Relaxed crystal structures

SrMg2Rh (Cmcm), relaxed in r2SCAN:
{"group": "Cmcm", "cell": {"a": 4.334, "b": 11.247, "c": 8.034}, "sites": [["Sr", "4c", 0, 0.0522, 0.25], ["Mg", "8f", 0, 0.3283, 0.0632], ["Rh", "4c", 0, 0.7699, 0.25]]}

Mg3Rh2Cd3 (P-62m), relaxed in r2SCAN:
{"group": "P-62m", "cell": {"a": 7.265, "c": 3.174}, "sites": [["Mg", "3f", 0.4204, 0, 0], ["Rh", "2d", "1/3", "2/3", 0.5], ["Cd", "3g", 0.7637, 0, 0.5]]}

Mg3Rh2Cd3 (R3m), relaxed in r2SCAN:
{"group": "R3m", "cell": {"a": 4.608, "c": 22.581}, "sites": [["Rh", "3a", 0, 0, 0], ["Mg", "3a", 0, 0, 0.1235], ["Cd", "3a", 0, 0, 0.2494], ["Mg", "3a", 0, 0, 0.374], ["Rh", "3a", 0, 0, 0.4964], ["Mg", "3a", 0, 0, 0.6238], ["Cd", "3a", 0, 0, 0.7482], ["Cd", "3a", 0, 0, 0.8736]]}

Mg3RhSn (Cmcm), relaxed in r2SCAN:
{"group": "Cmcm", "cell": {"a": 4.456, "b": 9.902, "c": 8.832}, "sites": [["Mg", "4c", 0, 0.4175, 0.25], ["Mg", "8f", 0, 0.2999, 0.5882], ["Rh", "4c", 0, 0.1429, 0.25], ["Sn", "4a", 0, 0, 0]]}

Mg3RhIn (Cmcm), relaxed in r2SCAN:
{"group": "Cmcm", "cell": {"a": 4.441, "b": 9.87, "c": 8.891}, "sites": [["Mg", "4c", 0, 0.4204, 0.25], ["Mg", "8f", 0, 0.2987, 0.5893], ["Rh", "4c", 0, 0.145, 0.25], ["In", "4a", 0, 0, 0]]}

LiMg3Rh2 (P-3m1), relaxed in r2SCAN:
{"group": "P-3m1", "cell": {"a": 4.443, "c": 10.859}, "sites": [["Li", "2d", "1/3", "2/3", 0.1689], ["Mg", "2c", 0, 0, 0.2577], ["Mg", "2d", "1/3", "2/3", 0.4224], ["Mg", "2d", "1/3", "2/3", 0.9146], ["Rh", "1a", 0, 0, 0], ["Rh", "1b", 0, 0, 0.5], ["Rh", "2d", "1/3", "2/3", 0.6685]]}

LiMg3Rh2 (Fd-3m), relaxed in r2SCAN:
{"group": "Fd-3m", "origin": 2, "cell": {"a": 11.595}, "sites": [["Li", "16d", 0.5, 0.5, 0.5], ["Mg", "48f", 0.3289, 0.125, 0.125], ["Rh", "32e", 0.7104, 0.7104, 0.7104]]}

Mg3Rh2Al (Fd-3m), relaxed in r2SCAN:
{"group": "Fd-3m", "origin": 2, "cell": {"a": 11.694}, "sites": [["Al", "16d", 0.5, 0.5, 0.5], ["Mg", "48f", 0.3244, 0.125, 0.125], ["Rh", "32e", 0.7123, 0.7123, 0.7123]]}

Mg3RhSn (Cmcm), relaxed in PBEsol:
{"group": "Cmcm", "cell": {"a": 4.451, "b": 9.884, "c": 8.767}, "sites": [["Mg", "4c", 0, 0.4186, 0.25], ["Mg", "8f", 0, 0.299, 0.588], ["Rh", "4c", 0, 0.1437, 0.25], ["Sn", "4a", 0, 0, 0]]}
